Relaxed structures from a DFT study of Al on Si's site next to interstitial O in Si3N4 (P63/m)

They can include metastable forms, forms that only their symmetry keeps from distorting, and reference structures, such as a clean host or a free molecule. Many lattices were held, and may come from another functional. Learned potentials proposed many of the starting structures, and made any amorphous part.

A supercell with the defect (1 Al, 96 N, 1 O and 71 Si atoms, charge +1, net moment 2 μB), relaxed in HSE06:
169
Lattice="0 -13.173 0 11.4082 -6.5865 0 -3.8027 6.5865 11.6245" pbc="T T T"
N 8.632 -15.321 0.731
Si 5.383 -14.686 0.73
Si 10.056 -14.313 0.732
N 5.221 -12.967 0.729
N 1.394 -11.192 0.728
N 8.987 -11.216 0.728
Si -0.181 -10.488 0.73
Si 7.403 -10.529 0.732
N 0.015 -8.776 0.728
N 7.631 -8.807 0.738
Si 1.611 -8.101 0.727
Si 9.214 -8.121 0.727
N 1.416 -6.377 0.724
N 9.008 -6.388 0.712
Si 3.527 -3.866 0.743
N 1.019 -2.179 0.723
N 3.79 -2.169 0.724
Si 2.404 -1.137 0.719
N 4.845 -8.843 0.754
Si 6.233 -7.84 0.81
N 5.143 -4.534 0.826
N 7.601 -4.391 2.094
N 10.392 -17.583 2.166
Si 7.814 -15.831 2.174
N 6.222 -15.152 2.178
N 2.384 -13.38 2.176
N 10.008 -13.378 2.185
Si 5.188 -12.025 2.187
Si 2.214 -11.658 2.178
Si 9.817 -11.655 2.185
N 3.804 -10.995 2.205
N 6.594 -11.011 2.185
Si 4.009 -9.285 2.202
N 2.438 -8.555 2.183
N 10.041 -8.549 2.18
N 6.192 -6.805 2.194
Si 1.367 -5.436 2.183
Si 8.999 -5.435 2.166
Si 6.004 -5.082 2.22
N -0.007 -4.391 2.177
N 2.754 -4.397 2.194
Si 0.216 -2.679 2.179
N 8.621 -15.354 3.625
Si 5.389 -14.697 3.638
Si 10.031 -14.33 3.634
N 5.214 -12.973 3.64
N 1.374 -11.203 3.62
N 8.98 -11.203 3.633
Si -0.21 -10.499 3.626
Si 7.396 -10.503 3.637
N 0.002 -8.785 3.629
N 4.823 -8.774 3.648
N 7.603 -8.784 3.635
Si 1.594 -8.107 3.634
Si 9.196 -8.106 3.63
N 1.406 -6.383 3.635
N 9.003 -6.376 3.617
Si 3.583 -3.915 3.641
N 1.019 -2.178 3.629
N 3.802 -2.201 3.629
Si 2.421 -1.16 3.624
Si 6.22 -7.751 3.662
N 5.174 -4.626 3.658
Si 5.185 -12.021 5.091
Si 2.208 -11.658 5.065
N 3.802 -10.982 5.117
N 6.586 -11.001 5.089
Si 4.01 -9.264 5.099
N 2.43 -8.555 5.087
N -1.413 -6.794 5.083
N 6.192 -6.795 5.102
Si 1.377 -5.432 5.087
Si 8.985 -5.431 5.077
Si -1.592 -5.068 5.083
Si 6.01 -5.07 5.107
N -0.003 -4.391 5.081
N 2.781 -4.412 5.093
N 7.601 -4.392 5.06
Si 0.208 -2.676 5.079
Si 7.813 -2.673 5.083
N -1.375 -1.963 5.08
N 6.227 -1.97 5.088
N 2.398 -0.208 5.071
N -1.024 2.175 5.071
N 8.62 -15.347 6.532
N 5.207 -12.964 6.55
N 1.372 -11.206 6.499
N 8.982 -11.198 6.533
Si -0.217 -10.496 6.524
Si 7.398 -10.499 6.537
N 0 -8.781 6.535
N 7.606 -8.784 6.542
Si 1.59 -8.102 6.536
Si 9.196 -8.105 6.534
Si -1.383 -7.742 6.536
N 1.408 -6.379 6.539
N 9.006 -6.381 6.528
N 5.173 -4.614 6.55
Si 3.587 -3.911 6.543
N 1.017 -2.176 6.532
N 3.798 -2.193 6.544
Si 5.39 -1.521 6.541
Si 2.416 -1.154 6.521
N 4.824 -8.769 6.551
Si 6.229 -7.745 6.551
Si 5.2 -12.018 7.999
N 6.595 -10.996 7.998
Si 4.01 -9.236 8.002
N 2.433 -8.536 7.989
N -1.423 -6.786 7.983
N 6.205 -6.786 7.995
Si 1.384 -5.436 7.994
Si -1.587 -5.065 7.981
Si 6.01 -5.062 7.997
N 0.004 -4.397 7.983
N 2.785 -4.409 7.999
N 7.596 -4.389 7.985
Si 0.201 -2.686 7.976
Si 7.818 -2.677 7.986
N -1.372 -1.966 7.985
N 6.229 -1.97 7.991
N 2.386 -0.2 7.982
Si -2.433 1.157 7.98
Si 2.181 1.539 7.962
N -1.059 2.201 7.962
N 3.807 -10.972 8.078
N 1.346 2.105 9.301
Si 7.425 -10.487 9.435
N 7.621 -8.774 9.446
N -0.026 -8.75 9.444
N 4.832 -8.726 9.443
Si 1.573 -8.113 9.436
Si -1.401 -7.72 9.44
Si 6.254 -7.724 9.446
N 1.416 -6.384 9.448
N -2.408 -4.604 9.435
N 1.011 -2.2 9.434
Si -2.192 -1.513 9.445
Si 5.405 -1.532 9.444
Si 2.407 -1.215 9.376
N -2.384 0.211 9.439
Si -0.239 2.71 9.403
N -2.792 4.418 9.439
N 5.181 -4.614 9.453
Si 3.594 -3.925 9.452
N 3.806 -2.194 9.46
N 5.213 0.199 9.452
Al 2.114 1.626 10.846
Si 5.284 -12.038 10.892
N 6.646 -11.006 10.895
N 3.892 -10.941 10.874
Si 4.037 -9.169 10.895
N 2.417 -8.575 10.9
N -1.433 -6.779 10.895
N 6.213 -6.788 10.901
Si 1.384 -5.437 10.898
Si -1.587 -5.057 10.893
Si 6.025 -5.064 10.901
N 0.006 -4.399 10.898
N 2.789 -4.418 10.902
N 7.614 -4.392 10.894
Si 0.216 -2.688 10.907
Si 7.825 -2.681 10.893
N -1.364 -1.976 10.9
N 6.236 -1.975 10.897
N 2.289 -0.312 10.935
Si -2.409 1.157 10.893
N -1.021 2.205 10.89
O 0.924 0.15 11.122
